Relaxed structures from a DFT study of an N vacancy near the interface of pseudomorphic Al0.25Ga0.75N on GaN(0001)

They can include metastable forms and reference structures, such as a clean host or a free molecule. Learned potentials proposed many of the starting structures, and made any amorphous part.

A periodic cell (Al20Ga140N159, net moment 1 μB), relaxed in r2SCAN:
319
Lattice="12.7344 0 0 0 11.0283 0 0 0 25.7721" pbc="T T T"
N 6.407 1.818 0.626
N 0.01 1.83 0.713
N 3.198 1.833 0.659
N 9.561 1.827 0.682
N 1.596 4.587 0.711
N 4.785 4.585 0.706
N 7.966 4.587 0.708
N 11.151 4.58 0.714
N 0.007 7.342 0.668
N 3.192 7.348 0.713
N 6.375 7.343 0.669
N 9.562 7.338 0.72
N 1.604 10.102 0.711
N 4.785 10.1 0.708
N 11.153 10.095 0.719
N 7.973 10.076 0.762
Ga 1.613 0.915 1.335
Ga 4.797 0.919 1.302
Ga 7.972 0.899 1.335
Ga 11.155 0.904 1.347
Ga 3.192 3.664 1.333
Ga 6.379 3.653 1.316
Ga 9.555 3.666 1.341
Ga 1.596 6.429 1.338
Ga 4.789 6.427 1.335
Ga 7.96 6.428 1.34
Ga 11.158 6.423 1.341
Ga 0.014 9.174 1.34
Ga 3.195 9.186 1.347
Ga 6.371 9.17 1.344
Ga 0.008 3.666 1.351
Ga 9.569 9.169 1.367
N 1.603 0.913 3.291
N 4.788 0.917 3.269
N 7.967 0.914 3.292
N 11.149 0.911 3.298
N 0.007 3.668 3.302
N 3.189 3.667 3.288
N 6.374 3.661 3.277
N 9.557 3.667 3.295
N 1.597 6.428 3.293
N 4.784 6.426 3.291
N 7.963 6.425 3.295
N 11.153 6.424 3.296
N 0.01 9.18 3.296
N 3.192 9.185 3.299
N 6.37 9.178 3.301
N 9.564 9.178 3.315
Ga 0.01 1.83 3.933
Ga 3.197 1.831 3.924
Ga 6.375 1.83 3.927
Ga 9.557 1.83 3.934
Ga 1.6 4.589 3.93
Ga 4.784 4.585 3.921
Ga 7.961 4.585 3.925
Ga 11.149 4.587 3.934
Ga 0.008 7.344 3.936
Ga 3.192 7.345 3.929
Ga 6.372 7.344 3.937
Ga 9.558 7.339 3.937
Ga 1.6 10.103 3.931
Ga 4.784 10.108 3.925
Ga 7.965 10.101 3.928
Ga 11.154 10.1 3.938
N 0.006 1.833 5.887
N 3.19 1.833 5.88
N 6.371 1.833 5.883
N 9.555 1.833 5.888
N 1.597 4.59 5.886
N 4.781 4.589 5.879
N 7.961 4.588 5.882
N 11.146 4.59 5.888
N 0.004 7.347 5.89
N 3.188 7.347 5.885
N 6.371 7.346 5.89
N 9.555 7.344 5.891
N 1.596 10.105 5.886
N 4.78 10.108 5.882
N 7.963 10.105 5.885
N 11.149 10.104 5.892
Ga 1.598 0.915 6.522
Ga 4.78 0.915 6.522
Ga 7.962 0.914 6.522
Ga 11.148 0.915 6.525
Ga 0.005 3.671 6.524
Ga 3.189 3.671 6.519
Ga 6.37 3.671 6.522
Ga 9.553 3.671 6.523
Ga 1.597 6.428 6.524
Ga 4.779 6.427 6.521
Ga 7.962 6.426 6.524
Ga 11.147 6.428 6.526
Ga 0.006 9.186 6.526
Ga 3.189 9.187 6.522
Ga 6.37 9.187 6.521
Ga 9.554 9.185 6.524
N 1.593 0.917 8.477
N 4.777 0.917 8.477
N 7.959 0.917 8.477
N 11.144 0.917 8.479
N 0.001 3.674 8.481
N 3.185 3.674 8.475
N 6.368 3.674 8.479
N 9.551 3.675 8.478
N 1.593 6.431 8.478
N 4.776 6.43 8.476
N 7.96 6.43 8.478
N 11.143 6.431 8.48
N 0.001 9.188 8.48
N 3.185 9.188 8.479
N 6.368 9.189 8.476
N 9.551 9.188 8.481
Ga 0.001 1.835 9.116
Ga 3.185 1.837 9.113
Ga 6.368 1.835 9.116
Ga 9.551 1.836 9.114
Ga 1.594 4.594 9.115
Ga 4.775 4.594 9.115
Ga 7.96 4.594 9.117
Ga 11.142 4.594 9.117
Ga 3.185 7.349 9.115
Ga 9.551 7.349 9.117
Ga 0.001 7.35 9.115
Ga 6.367 7.35 9.112
Ga 1.592 10.108 9.116
Ga 4.777 10.108 9.115
Ga 7.958 10.108 9.115
Ga 11.144 10.108 9.117
N 3.181 1.839 11.066
N 6.365 1.837 11.072
N 9.548 1.839 11.067
N 12.731 1.836 11.072
N 1.591 4.597 11.071
N 4.771 4.598 11.071
N 7.959 4.598 11.072
N 11.138 4.598 11.072
N 3.181 7.351 11.071
N 6.365 7.353 11.065
N 9.548 7.351 11.073
N 12.732 7.353 11.068
N 1.587 10.112 11.072
N 4.775 10.112 11.071
N 7.955 10.112 11.072
N 11.142 10.112 11.073
Ga 1.59 0.921 11.711
Ga 4.771 0.921 11.71
Ga 7.958 0.921 11.711
Ga 11.138 0.921 11.712
Ga 3.18 3.676 11.71
Ga 6.364 3.678 11.7
Ga 9.548 3.675 11.711
Ga 12.731 3.677 11.7
Ga 1.587 6.435 11.711
Ga 4.774 6.436 11.71
Ga 7.955 6.436 11.712
Ga 11.141 6.435 11.713
Ga 3.181 9.192 11.699
Ga 6.365 9.19 11.71
Ga 9.548 9.192 11.701
Ga 12.731 9.19 11.712
N 6.361 3.681 13.647
N 12.727 3.68 13.648
N 3.177 9.194 13.646
N 9.545 9.195 13.649
N 1.615 0.941 13.671
N 4.738 0.941 13.67
N 7.984 0.941 13.671
N 11.104 0.94 13.672
N 3.177 3.645 13.669
N 9.545 3.644 13.671
N 1.554 6.455 13.671
N 4.801 6.457 13.67
N 7.923 6.456 13.672
N 11.167 6.455 13.673
N 6.362 9.159 13.67
N 12.727 9.159 13.673
Al 3.176 1.843 14.272
Ga 6.361 1.843 14.286
Al 9.544 1.843 14.276
Ga 12.726 1.842 14.29
Ga 1.584 4.599 14.287
Ga 4.769 4.601 14.285
Ga 7.954 4.6 14.287
Ga 11.136 4.599 14.29
Ga 3.178 7.357 14.287
Al 6.362 7.358 14.276
Ga 9.545 7.359 14.291
Al 12.728 7.356 14.276
Ga 1.586 10.113 14.287
Ga 4.77 10.112 14.286
Ga 7.953 10.114 14.289
Ga 11.135 10.114 14.292
N 3.171 1.846 16.165
N 9.541 1.845 16.17
N 6.356 1.883 16.243
N 12.721 1.88 16.247
N 1.55 4.584 16.243
N 4.796 4.588 16.24
N 7.922 4.586 16.243
N 11.162 4.584 16.247
N 3.175 7.395 16.243
N 6.361 7.363 16.17
N 9.543 7.398 16.249
N 12.725 7.359 16.17
N 1.614 10.098 16.244
N 4.738 10.095 16.242
N 7.982 10.1 16.245
N 11.101 10.099 16.251
Ga 1.586 0.929 16.847
Ga 4.755 0.928 16.84
Ga 7.955 0.931 16.848
Ga 3.174 3.677 16.844
Al 6.357 3.689 16.837
Al 12.723 3.683 16.846
Ga 1.577 6.444 16.849
Ga 4.774 6.448 16.848
Al 3.175 9.197 16.844
Ga 11.123 0.931 16.857
Ga 9.541 3.673 16.854
Ga 7.944 6.445 16.851
Ga 11.139 6.443 16.852
Ga 6.362 9.193 16.855
Al 9.539 9.201 16.854
Ga 12.725 9.19 16.85
N 6.355 3.698 18.724
N 12.721 3.685 18.738
N 3.174 9.199 18.735
N 9.532 9.207 18.749
N 1.608 0.946 18.803
N 4.72 0.943 18.793
N 11.087 0.948 18.818
N 7.973 0.953 18.804
N 3.172 3.649 18.8
N 9.537 3.639 18.815
N 1.549 6.461 18.805
N 4.802 6.47 18.805
N 7.916 6.464 18.807
N 11.164 6.459 18.809
N 6.366 9.169 18.815
N 12.724 9.159 18.807
Al 3.167 1.848 19.401
Al 9.523 1.841 19.43
Ga 6.341 1.863 19.382
Ga 12.719 1.853 19.411
Ga 1.574 4.6 19.409
Ga 4.768 4.609 19.403
Ga 7.943 4.603 19.409
Ga 11.134 4.598 19.416
Ga 3.174 7.369 19.41
Al 6.362 7.369 19.416
Ga 9.54 7.37 19.414
Al 12.724 7.358 19.411
Ga 1.588 10.114 19.41
Ga 4.761 10.114 19.41
Ga 7.953 10.136 19.438
Ga 11.127 10.113 19.415
N 9.509 1.831 21.335
N 3.157 1.851 21.289
N 6.302 1.92 21.318
N 6.367 7.376 21.307
N 12.726 7.355 21.3
N 12.715 1.881 21.368
N 1.545 4.583 21.367
N 4.789 4.605 21.359
N 7.919 4.588 21.366
N 11.158 4.577 21.376
N 3.175 7.402 21.367
N 9.543 7.404 21.369
N 1.619 10.097 21.368
N 4.74 10.098 21.367
N 7.986 10.146 21.414
N 11.107 10.094 21.37
Ga 1.583 0.929 21.97
Ga 4.741 0.933 21.951
Ga 11.12 0.922 21.97
Ga 3.174 3.681 21.965
Al 6.345 3.706 21.953
Ga 9.533 3.667 21.982
Al 12.723 3.679 21.973
Ga 1.58 6.443 21.972
Ga 7.949 6.448 21.975
Ga 11.139 6.441 21.975
Ga 4.777 6.46 21.974
Al 3.182 9.2 21.973
Ga 6.374 9.208 21.997
Al 9.546 9.204 21.985
Ga 12.731 9.185 21.975
Ga 7.87 0.997 22.061
N 6.354 3.712 23.844
N 1.637 0.938 23.926
N 4.739 0.939 23.907
N 11.131 0.92 23.925
N 3.185 3.643 23.922
N 9.535 3.58 23.942
N 0.002 3.668 23.866
N 7.934 6.446 23.932
N 11.184 6.426 23.932
N 1.565 6.452 23.929
N 4.823 6.478 23.93
N 0.018 9.14 23.931
N 9.595 9.146 23.867
N 3.201 9.195 23.865
N 6.425 9.191 23.951
Ga 6.417 1.833 24.396
Ga 0.018 1.838 24.533
Al 3.193 1.844 24.533
Ga 1.589 4.593 24.53
Ga 4.775 4.61 24.527
Ga 7.952 4.585 24.529
Ga 11.145 4.568 24.536
Al 0.006 7.341 24.541
Ga 9.562 7.334 24.54
Ga 3.191 7.364 24.533
Al 6.391 7.373 24.544
Ga 1.61 10.104 24.531
Ga 4.799 10.112 24.528
Ga 11.154 10.087 24.538
Al 9.593 1.778 24.577
Ga 8.074 10.175 24.571

A periodic cell (Al20Ga140N159, net moment 1 μB), relaxed in r2SCAN:
319
Lattice="12.7344 0 0 0 11.0283 0 0 0 25.7721" pbc="T T T"
N 7.96 10.157 0.626
N 3.175 1.853 0.671
N 9.546 1.853 0.681
N 12.728 1.852 0.713
N 1.584 4.606 0.714
N 4.768 4.617 0.719
N 7.95 4.613 0.716
N 11.138 4.607 0.713
N 3.178 7.37 0.711
N 6.366 7.372 0.661
N 9.546 7.371 0.708
N 12.731 7.364 0.665
N 1.59 10.121 0.714
N 4.769 10.125 0.709
N 11.141 10.122 0.706
N 6.342 1.87 0.763
Ga 1.592 0.934 1.338
Ga 4.756 0.936 1.345
Ga 7.946 0.943 1.334
Ga 11.137 0.93 1.34
Ga 3.179 3.685 1.342
Ga 9.541 3.694 1.346
Ga 1.583 6.449 1.337
Ga 4.777 6.459 1.338
Ga 7.949 6.456 1.337
Ga 11.143 6.453 1.337
Ga 3.182 9.204 1.348
Ga 6.375 9.214 1.303
Ga 9.536 9.218 1.316
Ga 12.731 9.195 1.336
Ga 6.356 3.706 1.366
Ga 12.729 3.688 1.352
N 1.588 0.932 3.294
N 4.764 0.93 3.302
N 7.957 0.931 3.291
N 11.136 0.931 3.293
N 3.179 3.686 3.298
N 6.362 3.696 3.314
N 9.545 3.687 3.297
N 12.729 3.687 3.302
N 1.586 6.445 3.293
N 7.954 6.448 3.292
N 11.14 6.447 3.292
N 4.774 6.45 3.293
N 3.18 9.202 3.3
N 6.37 9.206 3.27
N 9.541 9.207 3.277
N 12.73 9.199 3.292
Ga 3.177 1.849 3.939
Ga 6.361 1.85 3.928
Ga 9.545 1.848 3.934
Ga 12.73 1.848 3.933
Ga 1.588 4.607 3.933
Ga 4.768 4.612 3.936
Ga 7.956 4.612 3.937
Ga 11.138 4.608 3.933
Ga 3.179 7.364 3.931
Ga 6.365 7.371 3.926
Ga 9.546 7.369 3.922
Ga 12.731 7.363 3.934
Ga 1.587 10.121 3.93
Ga 4.776 10.119 3.926
Ga 7.955 10.123 3.928
Ga 11.136 10.119 3.924
N 3.179 1.847 5.892
N 6.364 1.846 5.885
N 9.547 1.847 5.887
N 12.73 1.846 5.887
N 1.588 4.603 5.888
N 4.77 4.605 5.89
N 7.957 4.606 5.89
N 11.139 4.604 5.887
N 3.18 7.36 5.886
N 6.364 7.363 5.882
N 9.548 7.363 5.88
N 12.731 7.36 5.887
N 1.588 10.118 5.886
N 4.774 10.116 5.883
N 7.956 10.117 5.883
N 11.138 10.117 5.881
Ga 1.587 0.926 6.525
Ga 4.773 0.926 6.521
Ga 7.954 0.927 6.522
Ga 11.139 0.925 6.522
Ga 3.179 3.685 6.526
Ga 6.363 3.684 6.523
Ga 9.548 3.684 6.525
Ga 12.731 3.684 6.525
Ga 1.589 6.441 6.524
Ga 4.773 6.443 6.523
Ga 7.956 6.444 6.521
Ga 11.138 6.442 6.522
Ga 3.181 9.198 6.522
Ga 6.365 9.199 6.523
Ga 9.547 9.199 6.522
Ga 12.73 9.199 6.521
N 1.589 0.923 8.479
N 4.773 0.923 8.477
N 7.956 0.923 8.477
N 11.14 0.922 8.477
N 3.181 3.681 8.48
N 6.364 3.68 8.48
N 9.549 3.68 8.479
N 12.732 3.68 8.481
N 1.589 6.437 8.479
N 4.773 6.438 8.478
N 7.957 6.438 8.476
N 11.139 6.437 8.477
N 3.181 9.194 8.479
N 6.365 9.195 8.478
N 9.548 9.194 8.479
N 12.731 9.195 8.476
Ga 3.181 1.841 9.114
Ga 6.365 1.84 9.115
Ga 9.548 1.841 9.113
Ga 12.732 1.84 9.116
Ga 1.59 4.599 9.117
Ga 4.772 4.6 9.116
Ga 7.958 4.6 9.115
Ga 11.139 4.599 9.116
Ga 3.181 7.355 9.116
Ga 6.365 7.356 9.114
Ga 9.548 7.355 9.116
Ga 12.732 7.356 9.113
Ga 1.588 10.113 9.116
Ga 4.774 10.114 9.116
Ga 7.956 10.114 9.116
Ga 11.141 10.113 9.116
N 3.182 1.838 11.067
N 6.366 1.835 11.071
N 9.55 1.838 11.066
N 12.733 1.835 11.072
N 1.593 4.596 11.073
N 4.772 4.596 11.072
N 7.96 4.596 11.071
N 11.139 4.596 11.072
N 3.182 7.349 11.072
N 9.55 7.349 11.072
N 6.366 7.352 11.067
N 12.733 7.352 11.066
N 1.588 10.11 11.072
N 4.776 10.11 11.072
N 7.955 10.11 11.072
N 11.144 10.11 11.072
Ga 1.592 0.919 11.712
Ga 4.772 0.919 11.711
Ga 7.959 0.919 11.711
Ga 11.14 0.919 11.711
Ga 3.182 3.673 11.712
Ga 6.366 3.675 11.7
Ga 9.549 3.673 11.711
Ga 12.733 3.675 11.701
Ga 1.589 6.433 11.711
Ga 4.775 6.433 11.711
Ga 7.956 6.432 11.71
Ga 11.143 6.433 11.711
Ga -0.001 9.188 11.711
Ga 3.182 9.19 11.7
Ga 6.365 9.188 11.711
Ga 9.55 9.189 11.699
N -0.001 3.671 13.649
N 6.367 3.671 13.647
N 3.183 9.186 13.647
N 9.551 9.185 13.647
N 1.623 0.933 13.672
N 4.744 0.933 13.67
N 7.99 0.932 13.671
N 11.111 0.933 13.671
N 3.183 3.635 13.673
N 9.55 3.635 13.671
N 1.56 6.446 13.671
N 4.805 6.445 13.671
N 7.927 6.444 13.67
N 11.174 6.445 13.67
N 0 9.15 13.671
N 6.366 9.149 13.67
Ga 0 1.833 14.29
Al 3.184 1.833 14.278
Ga 6.367 1.833 14.288
Al 9.551 1.833 14.276
Ga 1.591 4.59 14.289
Ga 4.776 4.589 14.29
Ga 7.958 4.588 14.29
Ga 11.142 4.589 14.29
Al 0 7.347 14.274
Ga 3.183 7.348 14.287
Al 6.366 7.345 14.272
Ga 9.551 7.346 14.284
Ga 1.592 10.105 14.288
Ga 4.774 10.106 14.287
Ga 7.959 10.104 14.286
Ga 11.143 10.105 14.287
N 3.186 1.829 16.173
N 9.551 1.828 16.169
N 0 1.865 16.248
N 6.369 1.864 16.244
N 1.561 4.569 16.246
N 4.808 4.566 16.247
N 7.928 4.564 16.248
N 11.173 4.566 16.247
N 0.001 7.344 16.168
N 6.367 7.34 16.165
N 3.184 7.38 16.243
N 9.552 7.376 16.239
N 1.623 10.085 16.245
N 4.743 10.086 16.243
N 7.99 10.081 16.242
N 11.114 10.085 16.242
Ga 7.966 0.913 16.848
Al 0.001 3.667 16.847
Ga 1.587 6.428 16.849
Ga 4.781 6.426 16.847
Ga 7.953 6.426 16.845
Ga 11.15 6.426 16.847
Ga 0.001 9.175 16.848
Al 3.184 9.183 16.845
Ga 6.363 9.171 16.84
Al 9.555 9.178 16.836
Ga 1.599 0.915 16.853
Ga 4.773 0.916 16.856
Ga 11.135 0.915 16.854
Ga 3.184 3.659 16.852
Al 6.368 3.662 16.852
Ga 9.551 3.656 16.856
N 0.002 3.664 18.739
N 6.37 3.653 18.748
N 3.184 9.181 18.736
N 9.562 9.172 18.723
N 1.628 0.93 18.811
N 4.752 0.931 18.816
N 7.994 0.917 18.803
N 11.106 0.93 18.815
N 3.183 3.626 18.808
N 9.55 3.617 18.817
N 1.56 6.442 18.806
N 4.807 6.437 18.803
N 7.926 6.438 18.8
N 11.179 6.437 18.803
N 0.003 9.142 18.805
N 6.359 9.134 18.792
Ga 0 1.834 19.417
Al 3.19 1.828 19.419
Ga 6.385 1.821 19.438
Al 9.539 1.815 19.428
Ga 1.588 4.582 19.413
Ga 4.782 4.577 19.412
Ga 7.953 4.58 19.412
Ga 11.149 4.577 19.411
Al 0.002 7.342 19.408
Ga 3.186 7.349 19.41
Al 6.366 7.336 19.402
Ga 9.553 7.343 19.402
Ga 1.6 10.097 19.412
Ga 4.771 10.097 19.41
Ga 7.966 10.078 19.381
Ga 11.139 10.095 19.407
N 3.196 1.828 21.309
N 9.527 1.808 21.334
N 0.002 7.344 21.297
N 6.363 7.328 21.289
N 7.995 10.016 21.317
N 6.409 1.842 21.413
N 12.732 1.865 21.378
N 1.56 4.568 21.371
N 4.811 4.559 21.367
N 7.926 4.566 21.367
N 11.174 4.559 21.368
N 3.186 7.385 21.368
N 9.559 7.364 21.358
N 1.627 10.085 21.369
N 4.744 10.087 21.367
N 11.114 10.082 21.364
Ga 1.604 0.917 21.976
Ga 4.788 0.918 21.997
Ga 11.129 0.913 21.981
Al 0.001 3.668 21.975
Ga 3.186 3.662 21.977
Al 6.374 3.663 21.983
Ga 9.543 3.657 21.968
Ga 1.588 6.432 21.973
Ga 4.781 6.423 21.972
Ga 7.953 6.427 21.968
Ga 11.153 6.422 21.97
Ga 0.003 9.177 21.971
Al 3.187 9.188 21.974
Ga 6.36 9.158 21.952
Al 9.563 9.161 21.953
Ga 7.982 0.807 22.06
N 9.575 9.171 23.844
N 1.631 0.95 23.934
N 11.062 0.956 23.941
N 3.18 3.646 23.933
N 6.348 3.732 23.865
N 9.545 3.662 23.924
N 12.732 3.679 23.868
N 1.557 6.462 23.929
N 4.805 6.473 23.928
N 7.925 6.466 23.924
N 11.183 6.456 23.927
N 0.002 9.163 23.928
N 3.189 9.209 23.866
N 6.364 9.157 23.908
N 4.793 0.97 23.951
Ga 7.978 10.165 24.396
Ga 12.729 1.85 24.535
Al 3.204 1.85 24.547
Ga 1.586 4.601 24.534
Ga 4.765 4.616 24.538
Ga 7.943 4.612 24.535
Ga 11.153 4.606 24.534
Al 0.001 7.363 24.539
Ga 3.183 7.375 24.53
Al 6.369 7.365 24.535
Ga 9.551 7.356 24.529
Ga 1.599 10.118 24.534
Ga 4.784 10.131 24.529
Ga 11.134 10.113 24.527
Ga 6.47 1.903 24.572
Al 9.528 1.903 24.576

A periodic cell (Al20Ga140N159, charge +1), relaxed in r2SCAN:
319
Lattice="12.7344 0 0 0 11.0283 0 0 0 25.7721" pbc="T T T"
N 0.001 1.842 0.708
N 3.188 1.839 0.662
N 6.381 1.835 0.686
N 9.55 1.84 0.66
N 1.592 4.595 0.709
N 4.781 4.593 0.706
N 7.959 4.599 0.709
N 11.144 4.598 0.708
N 0.001 7.354 0.663
N 3.185 7.353 0.708
N 6.369 7.357 0.662
N 9.549 7.361 0.707
N 1.594 10.11 0.709
N 4.772 10.109 0.705
N 7.961 10.126 0.686
N 11.143 10.111 0.71
Ga 1.601 0.922 1.342
Ga 4.768 0.918 1.335
Ga 7.965 0.924 1.348
Ga 11.151 0.916 1.35
Ga 3.184 3.672 1.341
Ga 6.37 3.681 1.347
Ga 9.551 3.688 1.35
Ga 1.588 6.437 1.34
Ga 4.781 6.438 1.339
Ga 7.953 6.444 1.343
Ga 11.149 6.443 1.342
Ga 0.005 9.183 1.342
Ga 6.362 9.187 1.335
Ga 9.555 9.195 1.347
Ga 0.003 3.68 1.354
Ga 3.181 9.188 1.352
N 1.595 0.922 3.291
N 4.778 0.923 3.284
N 7.963 0.923 3.288
N 11.141 0.923 3.292
N 0 3.678 3.299
N 3.185 3.676 3.29
N 6.369 3.674 3.291
N 9.551 3.675 3.292
N 1.59 6.436 3.291
N 4.779 6.436 3.289
N 7.957 6.436 3.291
N 11.143 6.437 3.291
N 0 9.19 3.292
N 3.185 9.192 3.298
N 6.371 9.193 3.284
N 9.548 9.195 3.292
Ga 0.003 1.84 3.937
Ga 3.185 1.84 3.937
Ga 6.367 1.839 3.937
Ga 9.553 1.841 3.943
Ga 1.594 4.598 3.936
Ga 4.776 4.597 3.933
Ga 7.959 4.598 3.936
Ga 11.144 4.599 3.937
Ga 0.001 7.354 3.939
Ga 3.184 7.352 3.935
Ga 6.367 7.355 3.937
Ga 9.55 7.354 3.935
Ga 1.592 10.111 3.936
Ga 4.777 10.112 3.932
Ga 7.959 10.112 3.937
Ga 11.144 10.11 3.936
N 0 1.839 5.886
N 3.185 1.839 5.886
N 6.368 1.839 5.885
N 9.551 1.84 5.888
N 1.592 4.596 5.886
N 4.776 4.596 5.884
N 7.959 4.597 5.885
N 11.142 4.597 5.886
N 0 7.354 5.888
N 3.184 7.353 5.886
N 6.367 7.355 5.886
N 9.55 7.355 5.885
N 1.592 10.111 5.886
N 4.777 10.111 5.883
N 7.959 10.112 5.885
N 11.142 10.111 5.885
Ga 1.592 0.92 6.528
Ga 4.776 0.92 6.528
Ga 7.958 0.92 6.53
Ga 11.143 0.92 6.529
Ga 0 3.678 6.528
Ga 3.184 3.678 6.527
Ga 6.367 3.678 6.528
Ga 9.55 3.679 6.529
Ga 1.592 6.434 6.528
Ga 4.775 6.434 6.527
Ga 7.959 6.435 6.527
Ga 11.142 6.435 6.528
Ga 0 9.192 6.528
Ga 3.184 9.191 6.527
Ga 6.367 9.192 6.528
Ga 9.55 9.192 6.529
N 1.591 0.92 8.479
N 4.775 0.92 8.479
N 7.958 0.92 8.48
N 11.142 0.92 8.48
N -0.001 3.677 8.482
N 3.183 3.677 8.479
N 6.367 3.677 8.481
N 9.55 3.677 8.48
N 1.591 6.434 8.479
N 4.775 6.434 8.478
N 7.958 6.434 8.478
N 11.141 6.434 8.479
N -0.001 9.192 8.479
N 3.183 9.191 8.481
N 6.367 9.192 8.479
N 9.55 9.191 8.482
Ga -0.001 1.838 9.12
Ga 3.183 1.839 9.117
Ga 6.366 1.838 9.12
Ga 9.55 1.839 9.118
Ga 1.592 4.597 9.119
Ga 4.774 4.597 9.119
Ga 7.959 4.597 9.12
Ga 11.141 4.597 9.12
Ga -0.001 7.353 9.117
Ga 3.183 7.352 9.118
Ga 6.367 7.353 9.117
Ga 9.55 7.352 9.12
Ga 1.59 10.111 9.119
Ga 4.776 10.111 9.119
Ga 7.957 10.111 9.12
Ga 11.143 10.111 9.12
N 3.183 1.838 11.069
N 6.366 1.836 11.075
N 9.55 1.839 11.07
N 12.733 1.836 11.074
N 1.593 4.597 11.074
N 4.772 4.597 11.074
N 7.96 4.597 11.075
N 11.139 4.597 11.075
N 3.183 7.35 11.073
N 6.367 7.353 11.069
N 9.55 7.35 11.075
N 12.733 7.353 11.069
N 1.588 10.111 11.074
N 4.777 10.111 11.074
N 7.956 10.111 11.075
N 11.143 10.111 11.075
Ga 1.592 0.92 11.712
Ga 4.773 0.92 11.713
Ga 7.959 0.921 11.713
Ga 11.14 0.92 11.713
Ga 3.182 3.675 11.712
Ga 6.366 3.677 11.702
Ga 9.549 3.675 11.713
Ga 12.733 3.677 11.702
Ga 1.589 6.435 11.711
Ga 4.776 6.435 11.712
Ga 7.956 6.434 11.713
Ga 11.143 6.435 11.713
Ga 3.182 9.191 11.701
Ga 6.366 9.189 11.713
Ga 9.55 9.191 11.702
Ga 12.733 9.189 11.712
N 3.182 9.191 13.649
N 1.621 0.938 13.674
N 4.743 0.937 13.674
N 7.988 0.937 13.675
N 11.11 0.937 13.675
N 3.182 3.64 13.673
N 9.549 3.64 13.675
N 6.366 3.676 13.651
N 12.732 3.676 13.651
N 1.559 6.451 13.672
N 4.805 6.451 13.673
N 7.927 6.45 13.675
N 11.171 6.451 13.674
N 6.366 9.155 13.674
N 9.549 9.191 13.651
N 12.732 9.155 13.674
Al 3.182 1.838 14.274
Ga 6.365 1.838 14.287
Al 9.549 1.838 14.276
Ga 12.732 1.838 14.287
Ga 1.59 4.595 14.286
Ga 4.774 4.595 14.286
Ga 7.957 4.595 14.288
Ga 11.141 4.595 14.288
Ga 3.182 7.352 14.285
Al 6.366 7.352 14.275
Ga 9.549 7.353 14.287
Al 12.733 7.352 14.274
Ga 1.59 10.109 14.286
Ga 4.773 10.109 14.286
Ga 7.957 10.109 14.287
Ga 11.14 10.11 14.288
N 3.182 1.838 16.172
N 9.548 1.838 16.175
N 6.366 1.873 16.249
N 12.731 1.873 16.248
N 1.558 4.577 16.245
N 4.805 4.577 16.247
N 11.17 4.577 16.249
N 3.182 7.387 16.245
N 6.366 7.352 16.172
N 9.549 7.389 16.248
N 12.732 7.352 16.171
N 1.62 10.091 16.245
N 4.742 10.091 16.247
N 7.988 10.092 16.249
N 11.109 10.092 16.25
N 7.927 4.576 16.25
Ga 1.595 0.922 16.844
Ga 4.766 0.922 16.844
Ga 7.963 0.923 16.844
Ga 11.133 0.923 16.849
Ga 3.181 3.67 16.844
Al 6.365 3.676 16.843
Ga 9.549 3.668 16.849
Al 12.732 3.676 16.842
Ga 1.584 6.436 16.843
Ga 4.779 6.436 16.844
Ga 7.951 6.437 16.845
Ga 11.147 6.437 16.845
Al 3.18 9.189 16.84
Ga 6.364 9.183 16.844
Al 9.548 9.19 16.843
Ga 12.732 9.183 16.844
N 6.365 3.673 18.742
N 12.732 3.676 18.738
N 3.18 9.189 18.735
N 9.546 9.192 18.742
N 1.621 0.938 18.806
N 4.74 0.938 18.809
N 7.988 0.937 18.813
N 11.102 0.94 18.817
N 3.181 3.638 18.806
N 9.548 3.633 18.817
N 1.556 6.452 18.805
N 4.806 6.451 18.806
N 7.924 6.451 18.807
N 11.172 6.452 18.807
N 6.365 9.152 18.809
N 12.731 9.152 18.805
Ga -0.001 1.846 19.404
Al 3.179 1.839 19.402
Ga 6.364 1.842 19.399
Al 9.543 1.835 19.412
Ga 1.584 4.593 19.404
Ga 4.777 4.592 19.404
Ga 7.951 4.593 19.404
Ga 11.148 4.593 19.404
Al 6.364 7.35 19.403
Ga 3.18 7.357 19.403
Ga 9.548 7.357 19.404
Al 12.733 7.352 19.403
Ga 1.594 10.105 19.403
Ga 4.763 10.103 19.401
Ga 7.96 10.106 19.399
Ga 11.137 10.105 19.404
N 3.18 1.838 21.295
N 9.532 1.829 21.331
N 6.365 7.351 21.296
N 12.732 7.352 21.296
N 6.364 1.87 21.382
N 12.729 1.877 21.369
N 1.557 4.575 21.366
N 4.809 4.572 21.368
N 7.924 4.577 21.369
N 11.172 4.576 21.369
N 3.182 7.387 21.365
N 9.547 7.395 21.369
N 1.621 10.09 21.365
N 4.736 10.088 21.364
N 7.984 10.093 21.381
N 11.107 10.091 21.368
Ga 1.595 0.92 21.963
Ga 4.754 0.915 21.959
Ga 7.945 0.912 21.968
Ga 11.142 0.917 21.961
Al -0.001 3.678 21.968
Ga 3.18 3.669 21.965
Al 6.367 3.679 21.965
Ga 9.548 3.679 21.961
Ga 1.584 6.436 21.966
Ga 4.778 6.434 21.965
Ga 7.95 6.44 21.965
Ga 11.148 6.441 21.963
Ga 0 9.181 21.966
Al 3.177 9.185 21.966
Ga 6.351 9.176 21.96
Al 9.552 9.192 21.965
N 1.632 0.937 23.923
N 4.744 0.932 23.92
N 11.112 0.937 23.923
N 3.186 3.634 23.924
N 9.549 3.644 23.924
N -0.001 3.68 23.864
N 6.383 3.658 23.861
N 4.815 6.448 23.924
N 1.555 6.454 23.925
N 7.923 6.455 23.925
N 11.171 6.467 23.924
N 3.181 9.186 23.86
N 6.362 9.155 23.92
N 9.541 9.216 23.861
N 12.731 9.154 23.925
Al 3.182 1.842 24.54
Ga 6.351 1.834 24.519
Ga 0.024 1.85 24.534
Ga 1.592 4.597 24.531
Ga 4.776 4.59 24.532
Ga 7.954 4.602 24.538
Ga 11.162 4.616 24.534
Al 6.366 7.348 24.54
Al 0.002 7.357 24.54
Ga 3.182 7.352 24.531
Ga 9.544 7.361 24.533
Ga 1.595 10.104 24.532
Ga 4.759 10.1 24.532
Ga 7.945 10.104 24.517
Ga 11.145 10.104 24.538
Al 9.671 1.91 24.58
